Relaxed surfaces of Ca2Os3Rh (P63/mmc)

Miller indices refer to the conventional cell with roughly a = 5.2 Å, c = 8.9 Å. A slab's termination, or an adsorbate's site, needn't be the most stable one. Unless it was free, the lattice is the bulk crystal's, which may come from another functional.

A (0001) slab (8 Ca, 12 Os and 4 Rh atoms), relaxed in RPBE:
24
Lattice="5.2434 0 0 0 9.0818 0 0 0 24.3024" pbc="T T F"
Rh 0 0.007 7.752
Ca 0 3.12 8.126
Ca 2.622 7.466 8.058
Os 1.365 0.798 9.766
Os 3.878 0.798 9.766
Os 0 7.466 9.776
Os 2.622 3.035 9.888
Os 1.316 5.291 9.904
Os 3.927 5.291 9.904
Ca 2.622 7.587 11.537
Ca 0 3.013 11.568
Rh 0 9.08 12.034
Rh 2.622 4.543 12.268
Ca 2.622 1.528 12.734
Ca 0 6.036 12.765
Os 0 1.506 14.414
Os 1.306 8.332 14.398
Os 3.938 8.332 14.398
Os 1.256 3.743 14.537
Os 3.987 3.743 14.537
Os 2.622 6.157 14.526
Ca 2.622 1.421 16.176
Ca 0 6.157 16.244
Rh 2.622 4.534 16.55

A (0001) slab with N added as an adsorbate (16 Ca, 1 N, 24 Os and 8 Rh atoms), relaxed in RPBE with the first 26 atoms held:
49
Lattice="5.2434 9.0818 0 -5.2434 9.0818 0 0 0 24.3024" pbc="T T F"
Rh 0 0.007 6.502
Rh 0 9.089 6.502
Ca -2.622 7.466 6.808
Ca 2.622 7.466 6.808
Ca 0 3.12 6.876
Ca 0 12.202 6.876
Os 0 7.466 8.526
Os -3.878 9.88 8.516
Os -1.365 9.88 8.516
Os 1.365 9.88 8.516
Os 3.878 9.88 8.516
Os 0 16.547 8.526
Os -2.622 12.117 8.638
Os 2.622 12.117 8.638
Os -1.316 5.291 8.654
Os 1.316 5.291 8.654
Os -1.316 14.373 8.654
Os 1.316 14.373 8.654
Ca 0 3.013 10.318
Ca -2.622 7.587 10.287
Ca 2.622 7.587 10.287
Ca 0 12.095 10.318
Rh 0 9.08 10.784
Rh 0 18.162 10.784
Rh -2.622 4.543 11.018
Rh 2.622 4.543 11.018
Ca 0 6.039 11.519
Ca -2.619 10.623 11.486
Ca 2.619 10.623 11.486
Ca 0 15.116 11.514
Os -3.879 8.308 13.1
Os 3.879 8.308 13.1
Os 0 1.575 13.151
Os -1.292 8.333 13.151
Os 1.292 8.333 13.151
Os 0 10.597 13.185
Os -1.258 3.772 13.296
Os 1.258 3.772 13.296
Os -2.607 6.146 13.281
Os 2.607 6.146 13.281
Os -1.252 12.837 13.304
Os 1.252 12.837 13.304
N 0 18.127 14.444
Ca -2.687 10.487 14.918
Ca 2.687 10.487 14.918
Ca 0 6.15 15.021
Ca 0 15.371 14.99
Rh -2.61 13.625 15.315
Rh 2.61 13.625 15.315

A (0001) slab with N added as an adsorbate (16 Ca, 1 N, 24 Os and 8 Rh atoms), relaxed in RPBE with the first 26 atoms held:
49
Lattice="5.2434 9.0818 0 -5.2434 9.0818 0 0 0 24.3024" pbc="T T F"
Rh 0 0.007 6.502
Rh 0 9.089 6.502
Ca -2.622 7.466 6.808
Ca 2.622 7.466 6.808
Ca 0 3.12 6.876
Ca 0 12.202 6.876
Os 0 7.466 8.526
Os -3.878 9.88 8.516
Os -1.365 9.88 8.516
Os 1.365 9.88 8.516
Os 3.878 9.88 8.516
Os 0 16.547 8.526
Os -2.622 12.117 8.638
Os 2.622 12.117 8.638
Os -1.316 5.291 8.654
Os 1.316 5.291 8.654
Os -1.316 14.373 8.654
Os 1.316 14.373 8.654
Ca 0 3.013 10.318
Ca -2.622 7.587 10.287
Ca 2.622 7.587 10.287
Ca 0 12.095 10.318
Rh 0 9.08 10.784
Rh 0 18.162 10.784
Rh -2.622 4.543 11.018
Rh 2.622 4.543 11.018
Ca -0.026 6.038 11.526
Ca -2.622 10.603 11.479
Ca 2.622 10.617 11.492
Ca 0.026 15.12 11.526
Os 1.33 8.295 13.139
Os 3.913 8.295 13.139
Os -0.003 1.549 13.161
Os -4.081 8.4 13.162
Os -1.162 8.4 13.162
Os 0.003 10.631 13.161
Os 1.244 3.744 13.291
Os -1.272 3.771 13.299
Os 2.622 6.118 13.282
Os -1.244 12.825 13.291
Os 1.272 12.852 13.299
Os -2.622 6.055 13.377
N -2.622 7.822 14.379
Ca -2.622 10.45 14.921
Ca 2.622 10.468 14.928
Ca -0.01 6.114 15.015
Ca 0.01 15.196 15.015
Rh -2.622 13.587 15.303
Rh 2.622 13.401 15.403

A (0001) slab with O added as an adsorbate (16 Ca, 1 O, 24 Os and 8 Rh atoms), relaxed in RPBE with the first 26 atoms held:
49
Lattice="5.2434 9.0818 0 -5.2434 9.0818 0 0 0 24.3024" pbc="T T F"
Rh 0 0.007 6.502
Rh 0 9.089 6.502
Ca -2.622 7.466 6.808
Ca 2.622 7.466 6.808
Ca 0 3.12 6.876
Ca 0 12.202 6.876
Os 0 7.466 8.526
Os -3.878 9.88 8.516
Os -1.365 9.88 8.516
Os 1.365 9.88 8.516
Os 3.878 9.88 8.516
Os 0 16.547 8.526
Os -2.622 12.117 8.638
Os 2.622 12.117 8.638
Os -1.316 5.291 8.654
Os 1.316 5.291 8.654
Os -1.316 14.373 8.654
Os 1.316 14.373 8.654
Ca 0 3.013 10.318
Ca -2.622 7.587 10.287
Ca 2.622 7.587 10.287
Ca 0 12.095 10.318
Rh 0 9.08 10.784
Rh 0 18.162 10.784
Rh -2.622 4.543 11.018
Rh 2.622 4.543 11.018
Ca -0.016 6.056 11.504
Ca -2.622 10.605 11.523
Ca 2.622 10.614 11.489
Ca 0.016 15.137 11.504
Os 0.001 1.501 13.176
Os 2.621 6.144 13.194
Os -3.94 8.33 13.164
Os -1.301 8.332 13.165
Os 1.313 8.338 13.156
Os 3.933 8.339 13.157
Os -0.003 10.583 13.176
Os -1.222 3.743 13.279
Os 1.278 3.78 13.261
Os -2.622 6.167 13.285
Os 1.224 12.826 13.28
Os -1.276 12.859 13.261
Ca 2.62 10.52 14.941
Ca 0.121 6.117 15.01
Ca -0.12 15.197 15.01
Ca -2.622 10.426 15.17
Rh -2.62 4.545 15.25
Rh -2.621 13.328 15.367
O -2.622 12.059 16.71

A (0001) slab with O added as an adsorbate (16 Ca, 1 O, 24 Os and 8 Rh atoms), relaxed in RPBE with the first 26 atoms held:
49
Lattice="5.2434 9.0818 0 -5.2434 9.0818 0 0 0 24.3024" pbc="T T F"
Rh 0 0.007 6.502
Rh 0 9.089 6.502
Ca -2.622 7.466 6.808
Ca 2.622 7.466 6.808
Ca 0 3.12 6.876
Ca 0 12.202 6.876
Os 0 7.466 8.526
Os -3.878 9.88 8.516
Os -1.365 9.88 8.516
Os 1.365 9.88 8.516
Os 3.878 9.88 8.516
Os 0 16.547 8.526
Os -2.622 12.117 8.638
Os 2.622 12.117 8.638
Os -1.316 5.291 8.654
Os 1.316 5.291 8.654
Os -1.316 14.373 8.654
Os 1.316 14.373 8.654
Ca 0 3.013 10.318
Ca -2.622 7.587 10.287
Ca 2.622 7.587 10.287
Ca 0 12.095 10.318
Rh 0 9.08 10.784
Rh 0 18.162 10.784
Rh -2.622 4.543 11.018
Rh 2.622 4.543 11.018
Ca 0 6.036 11.511
Ca -2.638 10.609 11.489
Ca 2.638 10.609 11.489
Ca 0 15.14 11.519
Os -1.291 8.338 13.134
Os 1.291 8.338 13.134
Os 0 1.6 13.19
Os -3.859 8.294 13.161
Os 3.859 8.294 13.161
Os 0 10.602 13.167
Os -1.264 3.767 13.287
Os 1.264 3.767 13.287
Os -2.611 6.14 13.272
Os 2.611 6.14 13.272
Os -1.254 12.836 13.285
Os 1.254 12.836 13.285
O 0 18.141 14.528
Ca -2.592 10.527 14.916
Ca 2.592 10.527 14.916
Ca 0 6.165 14.999
Ca 0 15.231 14.987
Rh -2.609 4.541 15.312
Rh 2.609 4.541 15.312

A (0001) slab with O added as an adsorbate (16 Ca, 1 O, 24 Os and 8 Rh atoms), relaxed in RPBE with the first 26 atoms held:
49
Lattice="5.2434 9.0818 0 -5.2434 9.0818 0 0 0 24.3024" pbc="T T F"
Rh 0 0.007 6.502
Rh 0 9.089 6.502
Ca -2.622 7.466 6.808
Ca 2.622 7.466 6.808
Ca 0 3.12 6.876
Ca 0 12.202 6.876
Os 0 7.466 8.526
Os -3.878 9.88 8.516
Os -1.365 9.88 8.516
Os 1.365 9.88 8.516
Os 3.878 9.88 8.516
Os 0 16.547 8.526
Os -2.622 12.117 8.638
Os 2.622 12.117 8.638
Os -1.316 5.291 8.654
Os 1.316 5.291 8.654
Os -1.316 14.373 8.654
Os 1.316 14.373 8.654
Ca 0 3.013 10.318
Ca -2.622 7.587 10.287
Ca 2.622 7.587 10.287
Ca 0 12.095 10.318
Rh 0 9.08 10.784
Rh 0 18.162 10.784
Rh -2.622 4.543 11.018
Rh 2.622 4.543 11.018
Ca -0.023 6.04 11.531
Ca -2.622 10.582 11.492
Ca 2.622 10.632 11.485
Ca 0.023 15.122 11.531
Os 1.293 8.345 13.114
Os 3.951 8.345 13.114
Os -0.006 1.543 13.175
Os 2.622 6.177 13.176
Os -3.972 8.326 13.178
Os -1.271 8.326 13.178
Os 0.006 10.625 13.175
Os 1.296 3.741 13.253
Os -1.253 3.752 13.32
Os -2.622 6.217 13.331
Os -1.296 12.822 13.253
Os 1.253 12.834 13.32
Ca 2.622 10.501 14.926
Ca -2.622 10.496 14.952
Ca 0.266 6.232 15.167
Ca -0.266 15.314 15.167
Rh -2.622 4.626 15.283
Rh -2.622 13.573 15.292
O 2.622 5.917 16.49

A (0001) slab (16 Ca, 24 Os and 8 Rh atoms), relaxed in RPBE with the first 26 atoms held:
48
Lattice="5.2434 9.0818 0 -5.2434 9.0818 0 0 0 24.3024" pbc="T T F"
Rh 0 0.007 6.502
Rh 0 9.089 6.502
Ca -2.622 7.466 6.808
Ca 2.622 7.466 6.808
Ca 0 3.12 6.876
Ca 0 12.202 6.876
Os 0 7.466 8.526
Os -3.878 9.88 8.516
Os -1.365 9.88 8.516
Os 1.365 9.88 8.516
Os 3.878 9.88 8.516
Os 0 16.547 8.526
Os -2.622 12.117 8.638
Os 2.622 12.117 8.638
Os -1.316 5.291 8.654
Os 1.316 5.291 8.654
Os -1.316 14.373 8.654
Os 1.316 14.373 8.654
Ca 0 3.013 10.318
Ca -2.622 7.587 10.287
Ca 2.622 7.587 10.287
Ca 0 12.095 10.318
Rh 0 9.08 10.784
Rh 0 18.162 10.784
Rh -2.622 4.543 11.018
Rh 2.622 4.543 11.018
Ca 0 6.035 11.514
Ca -2.622 10.611 11.483
Ca 2.622 10.61 11.482
Ca 0 15.116 11.514
Os -3.94 8.33 13.146
Os -1.302 8.331 13.146
Os 1.3 8.331 13.146
Os 3.944 8.332 13.146
Os -0.002 1.508 13.161
Os 0.001 10.59 13.161
Os -1.256 3.741 13.285
Os 1.256 3.744 13.285
Os -2.622 6.163 13.28
Os 2.622 6.167 13.278
Os -1.256 12.825 13.285
Os 1.257 12.823 13.285
Ca -2.622 10.503 14.919
Ca 2.621 10.504 14.921
Ca 0.001 6.157 14.992
Ca 0 15.239 14.992
Rh -2.621 4.539 15.297
Rh -2.621 13.617 15.295
